Relaxed structures from a DFT study of an adlayer of iPr-amd on Co/Si-terminated CoSi2(110)

They can include metastable forms and reference structures, such as a clean host or a free molecule. Learned potentials proposed many of the starting structures, and made any amorphous part.

A slab (24 C, 40 Co, 51 H, 6 N and 80 Si atoms), relaxed in rev-vdW-DF2 with the first 72 atoms held:
201
Lattice="13.1029 0 0 -4.3676 12.3535 0 0 0 25" pbc="T T F"
Co 0 0 6
Co 6.551 0 6
Si 2.184 0.772 6
Si 8.735 0.772 6
Si 0 2.316 6
Si 6.551 2.316 6
Co 2.184 3.088 6
Co 8.735 3.088 6
Si 4.368 3.861 6
Si 10.919 3.861 6
Si 2.184 5.405 6
Si 8.735 5.405 6
Co -2.184 6.177 6
Co 4.368 6.177 6
Si 0 6.949 6
Si 6.551 6.949 6
Si -2.184 8.493 6
Si 4.368 8.493 6
Co 0 9.265 6
Co 6.552 9.265 6
Si 2.184 10.037 6
Si 8.735 10.037 6
Si 0 11.581 6
Si 6.551 11.581 6
Co 3.276 0 7.891
Co 9.827 0 7.891
Si 5.46 0.772 7.891
Si 12.011 0.772 7.891
Si 3.276 2.316 7.891
Si 9.827 2.316 7.891
Co -1.092 3.088 7.891
Co 5.459 3.088 7.891
Si 1.092 3.861 7.891
Si 7.643 3.861 7.891
Si -1.092 5.405 7.891
Si 5.46 5.405 7.891
Co 1.092 6.177 7.891
Co 7.643 6.177 7.891
Si 3.276 6.949 7.891
Si 9.827 6.949 7.891
Si 1.092 8.493 7.891
Si 7.643 8.493 7.891
Co -3.276 9.265 7.891
Co 3.276 9.265 7.891
Si -1.092 10.037 7.891
Si 5.46 10.037 7.891
Si -3.276 11.581 7.891
Si 3.276 11.581 7.891
Co 0 0 9.783
Co 6.551 0 9.783
Si 2.184 0.772 9.783
Si 8.735 0.772 9.783
Si 0 2.316 9.783
Si 6.551 2.316 9.783
Co 2.184 3.088 9.783
Co 8.735 3.088 9.783
Si 4.368 3.861 9.783
Si 10.919 3.861 9.783
Si 2.184 5.405 9.783
Si 8.735 5.405 9.783
Co -2.184 6.177 9.783
Co 4.368 6.177 9.783
Si 0 6.949 9.783
Si 6.551 6.949 9.783
Si -2.184 8.493 9.783
Si 4.368 8.493 9.783
Co 0 9.265 9.783
Co 6.552 9.265 9.783
Si 2.184 10.037 9.783
Si 8.735 10.037 9.783
Si 0 11.581 9.783
Si 6.551 11.581 9.783
Co 3.247 0.004 11.609
Si 9.826 2.334 11.649
Co -1.082 3.06 11.597
Co 7.658 6.18 11.594
Si 7.66 8.513 11.633
Co 3.28 9.239 11.633
Co 9.835 9.236 11.634
Si -1.123 10.053 11.644
Si 5.433 0.786 11.654
Si 3.248 2.308 11.666
Co 5.445 3.11 11.704
Si 1.067 3.867 11.653
Si 7.637 3.883 11.666
Si -1.125 5.389 11.74
Si 5.46 5.434 11.713
Si 1.088 8.516 11.69
Si 5.457 10.026 11.677
Si 3.277 11.57 11.666
Si 12.078 0.735 11.786
Co 1.076 6.197 11.812
Si 3.32 6.921 11.768
Si 9.88 6.898 11.77
Si -3.322 11.569 11.762
Co 5.501 12.345 11.773
Si 8.626 0.923 13.378
Si 6.647 7.012 13.428
Co 6.533 0.062 13.507
Si 2.198 0.788 13.476
Co 2.106 3.092 13.492
Co 8.721 3.166 13.525
Si 10.939 3.709 13.472
Si 4.279 3.861 13.488
Si 4.383 8.516 13.519
Co 6.577 9.26 13.496
Co -0.061 9.352 13.47
Si 2.14 10.099 13.46
Si -0.007 11.653 13.518
Si -0.06 2.329 13.582
Si 6.545 2.373 13.579
Si 2.286 5.362 13.553
Si 8.626 5.47 13.56
Si -0.131 7.051 13.604
Si -2.245 8.482 13.604
Si 8.765 9.93 13.578
Co 4.487 6.152 13.747
Si 6.594 11.585 13.668
Co 10.894 6.011 13.761
Co -4.325 12.294 13.799
N 5.245 3.365 15.053
H 4.357 11.083 15.078
H 3.698 2.024 15.361
N 0.261 6.797 15.37
H 0.473 8.854 15.395
N 5.414 5.656 15.511
H -1.872 11.437 15.55
N 6.18 11.919 15.451
C 5.847 4.449 15.749
N -1.633 5.488 15.656
N 8.468 12.156 15.776
H 9.691 4.518 15.905
H 5.777 0.844 16.035
C 4.423 2.522 16.031
H 7.848 6.959 15.994
H 5.289 7.64 15.953
H 2.716 7.815 15.957
C 4.897 11.392 15.991
H 11.553 2.75 16.139
C -0.443 5.837 16.073
H 8.346 1.012 16.198
H 1.777 1.586 16.185
C 0.566 8.035 16.158
H -2.85 10.129 16.237
C 7.244 12.097 16.277
H 3.101 4.207 16.421
H 5.908 9.533 16.369
C -2.444 11.131 16.436
H 7.311 3.082 16.485
C 10.58 4.676 16.535
C 5.701 6.772 16.48
H 2.944 11.984 16.616
C 8.334 0.03 16.692
C 6.921 4.076 16.731
H 7.749 4.784 16.664
C 1.977 8.142 16.704
C 5.184 1.424 16.755
C 7.157 7.105 16.836
H -1.496 8.301 16.808
H 4.177 9.515 16.768
C 5.091 10.118 16.81
C -3.554 12.106 16.791
H 0.642 4.221 16.895
C 11.038 3.273 16.958
C 3.661 3.442 16.981
H 2.173 9.198 16.952
C 1.344 1.142 17.092
H 7.21 8.17 17.111
H 4.452 0.734 17.204
H 10.139 2.685 17.208
C 0.288 5.209 17.234
C -0.481 8.335 17.227
H -1.75 11.066 17.289
H 0.55 1.818 17.445
H 9.79 6.504 17.411
H 1.174 5.795 17.491
H 3.854 6.303 17.545
H 5.835 1.795 17.56
H 2.953 2.862 17.579
H 2.109 7.561 17.629
H -0.304 9.345 17.625
H 4.336 3.944 17.685
C 10.146 5.519 17.739
H 7.508 6.533 17.704
H -3.979 11.701 17.719
H 8.544 0.163 17.765
H 11.687 3.28 17.845
H 6.559 4.067 17.773
C 4.89 6.581 17.763
C 7 12.251 17.765
H 2.118 1.077 17.871
H 5.317 10.312 17.869
H 10.333 0.174 17.959
H -0.32 5.063 18.132
H -0.421 7.632 18.073
H 12.002 0.691 18.177
H 9.332 5.008 18.276
H 4.887 7.528 18.325
H 7.214 11.325 18.32
H 5.333 5.814 18.416
H 10.961 5.674 18.46

A slab (32 C, 40 Co, 68 H, 8 N and 80 Si atoms), relaxed in rev-vdW-DF2 with the first 72 atoms held:
228
Lattice="13.1029 0 0 -4.3676 12.3535 0 0 0 25" pbc="T T F"
Co 0 0 6
Co 6.551 0 6
Si 2.184 0.772 6
Si 8.735 0.772 6
Si 0 2.316 6
Si 6.551 2.316 6
Co 2.184 3.088 6
Co 8.735 3.088 6
Si 4.368 3.861 6
Si 10.919 3.861 6
Si 2.184 5.405 6
Si 8.735 5.405 6
Co -2.184 6.177 6
Co 4.368 6.177 6
Si 0 6.949 6
Si 6.551 6.949 6
Si -2.184 8.493 6
Si 4.368 8.493 6
Co 0 9.265 6
Co 6.552 9.265 6
Si 2.184 10.037 6
Si 8.735 10.037 6
Si 0 11.581 6
Si 6.551 11.581 6
Co 3.276 0 7.891
Co 9.827 0 7.891
Si 5.46 0.772 7.891
Si 12.011 0.772 7.891
Si 3.276 2.316 7.891
Si 9.827 2.316 7.891
Co -1.092 3.088 7.891
Co 5.459 3.088 7.891
Si 1.092 3.861 7.891
Si 7.643 3.861 7.891
Si -1.092 5.405 7.891
Si 5.46 5.405 7.891
Co 1.092 6.177 7.891
Co 7.643 6.177 7.891
Si 3.276 6.949 7.891
Si 9.827 6.949 7.891
Si 1.092 8.493 7.891
Si 7.643 8.493 7.891
Co -3.276 9.265 7.891
Co 3.276 9.265 7.891
Si -1.092 10.037 7.891
Si 5.46 10.037 7.891
Si -3.276 11.581 7.891
Si 3.276 11.581 7.891
Co 0 0 9.783
Co 6.551 0 9.783
Si 2.184 0.772 9.783
Si 8.735 0.772 9.783
Si 0 2.316 9.783
Si 6.551 2.316 9.783
Co 2.184 3.088 9.783
Co 8.735 3.088 9.783
Si 4.368 3.861 9.783
Si 10.919 3.861 9.783
Si 2.184 5.405 9.783
Si 8.735 5.405 9.783
Co -2.184 6.177 9.783
Co 4.368 6.177 9.783
Si 0 6.949 9.783
Si 6.551 6.949 9.783
Si -2.184 8.493 9.783
Si 4.368 8.493 9.783
Co 0 9.265 9.783
Co 6.552 9.265 9.783
Si 2.184 10.037 9.783
Si 8.735 10.037 9.783
Si 0 11.581 9.783
Si 6.551 11.581 9.783
Si 5.433 0.771 11.635
Si 3.282 2.29 11.625
Co 11.98 3.049 11.607
Si 1.067 3.859 11.636
Si -1.086 5.38 11.626
Co 7.61 6.137 11.604
Si 9.8 6.948 11.635
Si 7.65 8.467 11.625
Co 3.246 9.226 11.607
Si 5.435 10.036 11.636
Si 3.282 11.557 11.626
Co -1.125 12.314 11.604
Si 9.781 2.347 11.745
Si 5.411 5.435 11.747
Si 1.046 8.523 11.745
Si -3.325 11.612 11.748
Co 9.85 0.01 11.774
Si 12.046 0.737 11.759
Co 5.483 3.098 11.774
Si 7.679 3.825 11.757
Co 1.115 6.187 11.774
Si 3.31 6.913 11.759
Co -3.252 9.275 11.774
Si -1.056 10.003 11.757
Si 2.179 0.786 13.44
Si 8.61 0.845 13.433
Si -0.001 2.326 13.45
Co 2.169 3.058 13.442
Si 4.241 3.93 13.434
Si 10.915 3.878 13.437
Si 8.729 5.415 13.446
Co 10.903 6.151 13.443
Si -0.125 7.021 13.433
Si 6.547 6.963 13.44
Si 4.369 8.502 13.449
Co 6.538 9.235 13.442
Si 2.179 10.057 13.436
Si 8.609 10.106 13.434
Si -0.006 11.593 13.446
Co 2.168 12.328 13.442
Si 6.582 2.322 13.657
Si 2.206 5.402 13.66
Si -2.152 8.499 13.656
Si 6.575 11.579 13.659
Co 0.008 0.011 13.834
Co 8.75 3.105 13.833
Co 4.375 6.188 13.834
Co 0.015 9.281 13.831
H 4.373 1.684 14.991
H -0.014 4.772 15.001
H 8.743 7.859 14.991
H 4.355 10.948 15
N 6.204 2.457 15.468
N 1.826 5.527 15.471
N -2.53 8.634 15.468
N 6.195 11.704 15.47
H 10.989 1.915 15.621
H 6.624 4.999 15.628
H 2.254 8.088 15.614
H -2.111 11.178 15.629
H 2.435 0.57 15.908
C 4.965 1.777 15.919
N 8.446 2.949 15.882
H 11.192 3.656 15.913
C 0.575 4.875 15.93
N 4.068 6.021 15.884
H 10.523 6.147 15.936
H 6.802 6.745 15.906
C 9.336 7.951 15.918
N -0.287 9.126 15.879
H 2.462 9.829 15.909
C 4.943 11.051 15.929
N 8.436 12.198 15.884
H 0.11 2.748 16.014
H 4.482 8.924 16.011
H 1.79 12.329 15.958
H 8.811 5.85 16.079
H 0.076 12.027 16.071
H 1.805 3.111 16.186
H 6.176 9.289 16.19
H 8.176 0.476 16.33
C 7.234 2.632 16.333
H 3.791 3.519 16.345
C 2.857 5.699 16.336
H -0.56 6.653 16.333
C -1.499 8.81 16.332
H 8.161 9.691 16.35
C 7.225 11.876 16.335
C 5.229 0.355 16.405
C 10.888 2.708 16.372
C 6.511 5.796 16.373
C 9.604 6.529 16.4
C 2.155 8.88 16.366
C -2.224 11.974 16.374
C 0.808 3.461 16.463
C 5.177 9.638 16.463
C 4.088 11.906 16.848
C 4.095 2.598 16.857
C 9.501 2.799 16.93
C -0.281 5.729 16.851
C 5.124 5.876 16.931
C 8.466 8.769 16.859
C 0.769 8.975 16.926
C -3.611 12.052 16.931
H 3.196 2.019 17.089
H -1.198 5.177 17.079
H 7.566 8.189 17.089
H 3.171 11.354 17.078
H 11.568 2.499 17.209
H 7.194 5.604 17.214
H 2.835 8.667 17.203
H -1.541 11.781 17.215
H 9.325 1.817 17.39
H 4.954 4.893 17.394
H 0.592 7.993 17.388
H -3.781 11.069 17.393
H 5.293 0.279 17.499
H 9.688 6.451 17.492
H 0.687 3.398 17.555
H 5.052 9.576 17.554
C 6.96 2.463 17.818
H 4.562 2.854 17.814
C 2.582 5.514 17.818
H 0.189 5.973 17.809
C -1.772 8.643 17.817
H 8.931 9.023 17.817
C 6.95 11.69 17.818
H 4.558 12.152 17.807
H 1.522 1.502 17.914
H 5.888 7.683 17.909
H 1.587 10.737 17.943
H 6.161 1.755 18.011
H 10.322 4.554 17.959
H 1.794 4.789 18.002
H -2.569 7.933 18.012
H 6.16 10.968 18.001
C 0.753 0.742 18.075
C 9.502 3.839 18.079
C 5.122 6.919 18.074
C 0.775 10.016 18.073
H -0.201 1.261 18.198
H 8.574 4.413 18.154
H 4.167 7.436 18.202
H -2.074 9.611 18.247
H -0.157 10.582 18.16
H 11.002 0.296 18.258
H 6.662 3.431 18.25
H 2.264 6.472 18.257
H 7.833 2.115 18.373
H 3.458 5.178 18.375
H -0.898 8.3 18.373
H 7.826 11.352 18.373
H 0.986 0.239 19.029
H 9.656 3.326 19.043
H 5.362 6.418 19.027
H 0.945 9.504 19.035

A slab (32 C, 40 Co, 68 H, 8 N and 80 Si atoms), relaxed in rev-vdW-DF2 with the first 72 atoms held:
228
Lattice="13.1029 0 0 -4.3676 12.3535 0 0 0 25" pbc="T T F"
Co 0 0 6
Co 6.551 0 6
Si 2.184 0.772 6
Si 8.735 0.772 6
Si 0 2.316 6
Si 6.551 2.316 6
Co 2.184 3.088 6
Co 8.735 3.088 6
Si 4.368 3.861 6
Si 10.919 3.861 6
Si 2.184 5.405 6
Si 8.735 5.405 6
Co -2.184 6.177 6
Co 4.368 6.177 6
Si 0 6.949 6
Si 6.551 6.949 6
Si -2.184 8.493 6
Si 4.368 8.493 6
Co 0 9.265 6
Co 6.552 9.265 6
Si 2.184 10.037 6
Si 8.735 10.037 6
Si 0 11.581 6
Si 6.551 11.581 6
Co 3.276 0 7.891
Co 9.827 0 7.891
Si 5.46 0.772 7.891
Si 12.011 0.772 7.891
Si 3.276 2.316 7.891
Si 9.827 2.316 7.891
Co -1.092 3.088 7.891
Co 5.459 3.088 7.891
Si 1.092 3.861 7.891
Si 7.643 3.861 7.891
Si -1.092 5.405 7.891
Si 5.46 5.405 7.891
Co 1.092 6.177 7.891
Co 7.643 6.177 7.891
Si 3.276 6.949 7.891
Si 9.827 6.949 7.891
Si 1.092 8.493 7.891
Si 7.643 8.493 7.891
Co -3.276 9.265 7.891
Co 3.276 9.265 7.891
Si -1.092 10.037 7.891
Si 5.46 10.037 7.891
Si -3.276 11.581 7.891
Si 3.276 11.581 7.891
Co 0 0 9.783
Co 6.551 0 9.783
Si 2.184 0.772 9.783
Si 8.735 0.772 9.783
Si 0 2.316 9.783
Si 6.551 2.316 9.783
Co 2.184 3.088 9.783
Co 8.735 3.088 9.783
Si 4.368 3.861 9.783
Si 10.919 3.861 9.783
Si 2.184 5.405 9.783
Si 8.735 5.405 9.783
Co -2.184 6.177 9.783
Co 4.368 6.177 9.783
Si 0 6.949 9.783
Si 6.551 6.949 9.783
Si -2.184 8.493 9.783
Si 4.368 8.493 9.783
Co 0 9.265 9.783
Co 6.552 9.265 9.783
Si 2.184 10.037 9.783
Si 8.735 10.037 9.783
Si 0 11.581 9.783
Si 6.551 11.581 9.783
Si 11.95 0.779 11.603
Si 9.799 2.27 11.649
Co 5.432 3.039 11.606
Si 5.454 5.357 11.635
Co 1.058 6.141 11.591
Si 3.251 6.948 11.636
Si 1.101 8.46 11.646
Si -1.09 10.075 11.622
Si -3.239 11.581 11.628
Co 5.417 12.31 11.613
Co 3.324 0.053 11.651
Si 3.225 2.395 11.737
Si 1.109 3.838 11.737
Si 7.607 3.828 11.664
Co 7.658 6.169 11.744
Si 9.835 6.911 11.719
Si 7.637 8.524 11.742
Co 3.286 9.305 11.748
Co 9.816 9.256 11.737
Si 5.538 10.028 11.745
Si 5.536 0.735 11.773
Co -1.091 3.102 11.761
Si -1.147 5.436 11.752
Si 3.234 11.624 11.778
Co 13.076 0.047 13.374
Si 2.118 0.875 13.381
Si 10.755 3.893 13.414
Co 4.378 6.164 13.45
Si 6.494 7.03 13.434
Si -2.078 8.384 13.378
Si 4.51 8.47 13.397
Co -0.019 9.248 13.431
Si 6.458 2.302 13.526
Co 8.675 2.986 13.478
Si 4.401 3.834 13.516
Si 2.17 5.454 13.462
Si 0.015 6.889 13.516
Si 0.044 11.557 13.464
Si 6.554 11.624 13.509
Si 8.783 0.688 13.571
Si 8.706 5.329 13.61
Si 2.153 10.057 13.59
Si 8.766 10.103 13.602
Si 0.012 2.321 13.655
Co 2.138 3.15 13.774
Co 10.837 6.158 13.811
Co 6.651 9.282 13.884
Co 2.186 12.316 13.929
H 2.182 7.663 14.707
H -2.063 11.036 14.65
H 6.37 4.928 14.931
H 10.967 1.59 15.025
N 8.286 5.399 15.398
N 2.312 9.563 15.357
N 9.412 10.075 15.359
N -0.34 2.434 15.467
N 1.769 3.338 15.745
C 2.331 8.134 15.693
C -2.445 10.827 15.663
N 10.395 6.213 15.787
H 0.858 0.35 15.943
H 3.539 4.341 15.896
C 6.959 4.985 15.864
H 3.563 6.453 15.911
H 4.521 7.921 15.857
H 4.537 9.775 15.858
H 5.245 11.363 15.946
N 2.136 11.783 15.93
C 11.478 1.884 15.96
H -1.3 9.043 15.988
N 7.236 9.533 15.987
H -0.369 10.552 16.033
H 2.615 0.443 16.061
H 7.654 2.945 16.101
H -1.025 7.231 16.11
H 7.534 12.128 16.126
H 4.048 1.984 16.228
H 5.91 3.179 16.162
H 10.637 3.866 16.16
H 0.909 6.665 16.169
C 3.591 7.504 16.244
C 0.657 2.861 16.286
C 9.254 5.752 16.267
H 6.407 7.021 16.303
C 8.481 9.867 16.314
C -1.315 10.077 16.341
C 2.2 10.52 16.305
C -2.626 12.184 16.325
H 6.087 1.347 16.416
H -0.335 4.95 16.415
H 0.326 8.33 16.418
H 9.513 2.539 16.452
C 6.866 3.605 16.48
C 1.176 7.662 16.537
C 5.042 10.461 16.535
C 10.54 2.881 16.623
C 2.902 3.78 16.6
H 5.202 5.784 16.743
C 6.27 6.018 16.727
C -1.664 6.622 16.747
C 11.577 0.602 16.77
H 8.501 0.899 16.872
C 6.383 0.465 16.988
C 3.691 2.585 17.078
C 6.301 9.876 17.102
H 10.575 0.364 17.15
C -0.811 5.473 17.253
H 3.616 7.505 17.343
H -1.356 10.103 17.439
H 4.39 10.728 17.367
H -2.677 12.128 17.424
H 12.248 0.672 17.632
C 7.73 0.786 17.644
H 6.88 3.609 17.582
H 1.911 5.468 17.632
H 1.416 7.585 17.607
H -0.023 12.301 17.625
H 3.083 1.95 17.734
H 4.55 2.933 17.664
H 10.679 2.965 17.713
C 9.027 5.51 17.743
H 10.163 8.114 17.704
C 2.182 10.055 17.747
H 6.758 10.704 17.657
C 0.473 2.73 17.781
C 2.687 4.72 17.803
H -1.391 4.755 17.838
H 6.619 6.016 17.766
C 8.885 10.123 17.756
H 8.323 4.693 17.893
H -0.038 5.869 17.923
C -2.076 7.492 17.943
H 5.3 8.062 17.877
H 2.769 9.142 17.852
H -3.139 10.079 17.878
H -0.564 2.541 18.047
H 3.633 5.256 17.968
C 5.298 0.271 18.063
H 1.157 9.848 18.086
H 8.56 11.117 18.091
H 7.659 1.721 18.216
H 1.081 1.9 18.17
H 9.955 5.229 18.24
H 8.63 6.402 18.246
H -1.233 8.149 18.198
C 6.026 8.813 18.181
H 8.064 0.009 18.346
H 0.776 3.637 18.299
H 8.439 9.39 18.433
H 2.62 10.793 18.416
H 6.932 8.277 18.491
H 5.136 1.237 18.555
H 2.48 4.183 18.738
H -2.3 6.912 18.846
H 1.2 11.925 18.859
H 5.625 9.33 19.069

A slab (32 C, 40 Co, 68 H, 8 N and 80 Si atoms), relaxed in rev-vdW-DF2 with the first 72 atoms held:
228
Lattice="13.1029 0 0 -4.3676 12.3535 0 0 0 25" pbc="T T F"
Co 0 0 6
Co 6.551 0 6
Si 2.184 0.772 6
Si 8.735 0.772 6
Si 0 2.316 6
Si 6.551 2.316 6
Co 2.184 3.088 6
Co 8.735 3.088 6
Si 4.368 3.861 6
Si 10.919 3.861 6
Si 2.184 5.405 6
Si 8.735 5.405 6
Co -2.184 6.177 6
Co 4.368 6.177 6
Si 0 6.949 6
Si 6.551 6.949 6
Si -2.184 8.493 6
Si 4.368 8.493 6
Co 0 9.265 6
Co 6.552 9.265 6
Si 2.184 10.037 6
Si 8.735 10.037 6
Si 0 11.581 6
Si 6.551 11.581 6
Co 3.276 0 7.891
Co 9.827 0 7.891
Si 5.46 0.772 7.891
Si 12.011 0.772 7.891
Si 3.276 2.316 7.891
Si 9.827 2.316 7.891
Co -1.092 3.088 7.891
Co 5.459 3.088 7.891
Si 1.092 3.861 7.891
Si 7.643 3.861 7.891
Si -1.092 5.405 7.891
Si 5.46 5.405 7.891
Co 1.092 6.177 7.891
Co 7.643 6.177 7.891
Si 3.276 6.949 7.891
Si 9.827 6.949 7.891
Si 1.092 8.493 7.891
Si 7.643 8.493 7.891
Co -3.276 9.265 7.891
Co 3.276 9.265 7.891
Si -1.092 10.037 7.891
Si 5.46 10.037 7.891
Si -3.276 11.581 7.891
Si 3.276 11.581 7.891
Co 0 0 9.783
Co 6.551 0 9.783
Si 2.184 0.772 9.783
Si 8.735 0.772 9.783
Si 0 2.316 9.783
Si 6.551 2.316 9.783
Co 2.184 3.088 9.783
Co 8.735 3.088 9.783
Si 4.368 3.861 9.783
Si 10.919 3.861 9.783
Si 2.184 5.405 9.783
Si 8.735 5.405 9.783
Co -2.184 6.177 9.783
Co 4.368 6.177 9.783
Si 0 6.949 9.783
Si 6.551 6.949 9.783
Si -2.184 8.493 9.783
Si 4.368 8.493 9.783
Co 0 9.265 9.783
Co 6.552 9.265 9.783
Si 2.184 10.037 9.783
Si 8.735 10.037 9.783
Si 0 11.581 9.783
Si 6.551 11.581 9.783
Co 3.327 0.052 11.643
Si 11.953 0.777 11.606
Si 9.8 2.269 11.65
Co 5.432 3.037 11.605
Si 5.455 5.355 11.635
Co 1.058 6.14 11.591
Si 3.25 6.947 11.636
Si 1.1 8.46 11.647
Si -1.089 10.076 11.623
Si -3.235 11.581 11.626
Co 5.417 12.31 11.614
Si 3.224 2.392 11.739
Si 1.11 3.836 11.738
Si 7.607 3.826 11.665
Co 7.659 6.166 11.744
Si 9.836 6.909 11.719
Si 7.637 8.522 11.742
Co 3.284 9.305 11.748
Co 9.816 9.254 11.736
Si 5.537 10.027 11.744
Si 5.537 0.732 11.777
Co -1.09 3.1 11.763
Si -1.147 5.434 11.752
Si 3.235 11.624 11.778
Co 13.084 0.039 13.376
Si 2.133 0.862 13.393
Si 10.757 3.89 13.415
Co 4.378 6.161 13.449
Si 6.494 7.025 13.434
Si -2.079 8.381 13.377
Si 4.51 8.466 13.392
Co -0.022 9.25 13.431
Si 6.458 2.303 13.529
Co 8.675 2.984 13.48
Si 4.404 3.831 13.514
Si 2.169 5.449 13.46
Si 0.015 6.891 13.514
Si 0.033 11.566 13.474
Si 6.56 11.62 13.505
Si 8.783 0.687 13.571
Si 8.707 5.329 13.614
Si 2.149 10.059 13.587
Si 8.765 10.096 13.604
Si 0.02 2.314 13.651
Co 2.143 3.147 13.774
Co 10.839 6.155 13.813
Co 6.647 9.277 13.882
Co 2.187 12.316 13.932
H 2.187 7.659 14.695
H -2.065 11.008 14.662
H 6.368 4.941 14.945
H 10.981 1.564 15.02
N 8.292 5.391 15.405
N 2.315 9.558 15.351
N 9.405 10.051 15.361
N -0.331 2.418 15.464
N 1.777 3.323 15.744
C 2.338 8.127 15.682
C -2.45 10.794 15.673
N 10.404 6.198 15.791
H 0.869 0.326 15.949
H 3.554 4.314 15.893
C 6.961 4.99 15.875
H 3.589 6.452 15.874
H 4.531 7.932 15.857
H 4.527 9.791 15.854
H 5.263 11.367 15.924
N 2.136 11.775 15.933
C 11.487 1.863 15.955
H -1.327 8.998 16.006
N 7.225 9.518 15.986
H -0.375 10.494 16.03
H 2.625 0.4 16.087
H 7.649 2.948 16.126
H -1.011 7.207 16.115
H 7.547 12.108 16.13
H 4.043 1.955 16.233
H 5.904 3.184 16.162
H 10.634 3.841 16.151
H 0.925 6.651 16.16
C 3.602 7.497 16.228
C 0.667 2.841 16.285
C 9.265 5.735 16.272
H 6.432 7.034 16.31
C 8.473 9.839 16.315
C -1.325 10.036 16.349
C 2.203 10.511 16.303
C -2.625 12.149 16.34
H 6.074 1.336 16.427
H 9.517 2.508 16.433
H -0.323 4.923 16.381
H 0.333 8.313 16.405
C 6.857 3.61 16.493
C 1.186 7.65 16.527
C 5.043 10.476 16.524
C 10.541 2.855 16.612
C 2.913 3.761 16.598
C 6.293 6.034 16.742
C -1.646 6.592 16.749
C 11.589 0.584 16.771
H 5.223 5.808 16.777
H 8.491 0.896 16.897
C 6.373 0.452 16.995
C 3.69 2.561 17.081
C 6.291 9.875 17.098
H 10.588 0.348 17.152
C -0.791 5.435 17.231
H 3.617 7.476 17.327
H -1.358 10.072 17.447
H 4.394 10.766 17.35
H -2.689 12.088 17.437
H 12.26 0.658 17.633
H 6.856 3.618 17.595
H 1.933 5.461 17.621
H 1.425 7.575 17.597
H -0.031 12.268 17.616
C 7.713 0.781 17.661
H 3.075 1.933 17.737
H 4.551 2.902 17.668
H 10.672 2.939 17.703
C 9.047 5.479 17.747
H 10.189 8.067 17.749
C 2.196 10.039 17.742
H 6.758 10.698 17.652
C 0.484 2.702 17.778
H -1.367 4.711 17.812
C 2.705 4.709 17.795
H 6.657 6.035 17.775
H 2.794 9.132 17.838
C 8.88 10.075 17.759
H 8.336 4.668 17.895
H -0.011 5.821 17.898
H 5.274 8.07 17.876
H -3.144 10.026 17.878
H -0.559 2.548 18.046
H 3.655 5.239 17.956
C -2.043 7.445 17.963
C 5.284 0.241 18.063
H 1.176 9.819 18.086
H 8.558 11.066 18.108
H 7.631 1.719 18.228
H 1.062 1.845 18.156
H 9.977 5.184 18.232
H -1.199 8.102 18.212
C 5.995 8.824 18.184
H 0.822 3.591 18.305
H 8.664 6.37 18.264
H 8.045 0.01 18.37
H 8.433 9.334 18.426
H 2.63 10.777 18.414
H 6.893 8.292 18.521
H 5.112 1.2 18.565
H 2.495 4.18 18.735
H -2.25 6.85 18.861
H 1.188 11.889 18.853
H 5.577 9.354 19.057

A slab (40 Co and 80 Si atoms), relaxed in rev-vdW-DF2 with the first 72 atoms held:
120
Lattice="13.1029 0 0 -4.3676 12.3535 0 0 0 25" pbc="T T F"
Co 0 0 6
Co 6.551 0 6
Si 2.184 0.772 6
Si 8.735 0.772 6
Si 0 2.316 6
Si 6.551 2.316 6
Co 2.184 3.088 6
Co 8.735 3.088 6
Si 4.368 3.861 6
Si 10.919 3.861 6
Si 2.184 5.405 6
Si 8.735 5.405 6
Co -2.184 6.177 6
Co 4.368 6.177 6
Si 0 6.949 6
Si 6.551 6.949 6
Si -2.184 8.493 6
Si 4.368 8.493 6
Co 0 9.265 6
Co 6.552 9.265 6
Si 2.184 10.037 6
Si 8.735 10.037 6
Si 0 11.581 6
Si 6.551 11.581 6
Co 3.276 0 7.891
Co 9.827 0 7.891
Si 5.46 0.772 7.891
Si 12.011 0.772 7.891
Si 3.276 2.316 7.891
Si 9.827 2.316 7.891
Co -1.092 3.088 7.891
Co 5.459 3.088 7.891
Si 1.092 3.861 7.891
Si 7.643 3.861 7.891
Si -1.092 5.405 7.891
Si 5.46 5.405 7.891
Co 1.092 6.177 7.891
Co 7.643 6.177 7.891
Si 3.276 6.949 7.891
Si 9.827 6.949 7.891
Si 1.092 8.493 7.891
Si 7.643 8.493 7.891
Co -3.276 9.265 7.891
Co 3.276 9.265 7.891
Si -1.092 10.037 7.891
Si 5.46 10.037 7.891
Si -3.276 11.581 7.891
Si 3.276 11.581 7.891
Co 0 0 9.783
Co 6.551 0 9.783
Si 2.184 0.772 9.783
Si 8.735 0.772 9.783
Si 0 2.316 9.783
Si 6.551 2.316 9.783
Co 2.184 3.088 9.783
Co 8.735 3.088 9.783
Si 4.368 3.861 9.783
Si 10.919 3.861 9.783
Si 2.184 5.405 9.783
Si 8.735 5.405 9.783
Co -2.184 6.177 9.783
Co 4.368 6.177 9.783
Si 0 6.949 9.783
Si 6.551 6.949 9.783
Si -2.184 8.493 9.783
Si 4.368 8.493 9.783
Co 0 9.265 9.783
Co 6.552 9.265 9.783
Si 2.184 10.037 9.783
Si 8.735 10.037 9.783
Si 0 11.581 9.783
Si 6.551 11.581 9.783
Co 3.276 0 11.633
Co 5.46 3.089 11.633
Co 7.644 6.177 11.633
Co -3.276 9.265 11.633
Co 9.827 0 11.661
Si 5.47 0.765 11.7
Si 12.025 0.762 11.698
Si 3.265 2.324 11.7
Si 9.813 2.326 11.698
Co -1.092 3.089 11.661
Si 1.107 3.851 11.699
Si 7.653 3.853 11.7
Si -1.106 5.415 11.698
Si 5.449 5.412 11.7
Co 1.092 6.177 11.659
Si 3.29 6.938 11.699
Si 9.838 6.942 11.7
Si 1.077 8.503 11.699
Si 7.633 8.5 11.7
Co 3.276 9.265 11.66
Si -1.081 10.03 11.7
Si 5.473 10.027 11.698
Si -3.286 11.588 11.7
Si 3.261 11.591 11.698
Si 8.724 0.78 13.528
Si 0.012 2.308 13.529
Si 6.521 2.337 13.55
Si 4.398 3.839 13.55
Si 10.908 3.869 13.528
Si 2.192 5.399 13.531
Si 8.707 5.426 13.549
Si 6.581 6.928 13.55
Si -0.008 6.955 13.531
Si -2.213 8.515 13.549
Si 4.377 8.486 13.53
Si 2.175 10.043 13.53
Si 8.764 10.016 13.55
Si 6.563 11.573 13.528
Co 6.545 0.003 13.579
Si 2.214 0.751 13.55
Co 2.19 3.085 13.579
Co 8.729 3.093 13.579
Co 4.373 6.173 13.579
Co 10.915 6.182 13.579
Co -0.005 9.269 13.58
Co 6.557 9.26 13.579
Si -0.031 11.602 13.55
Co -4.361 12.349 13.579
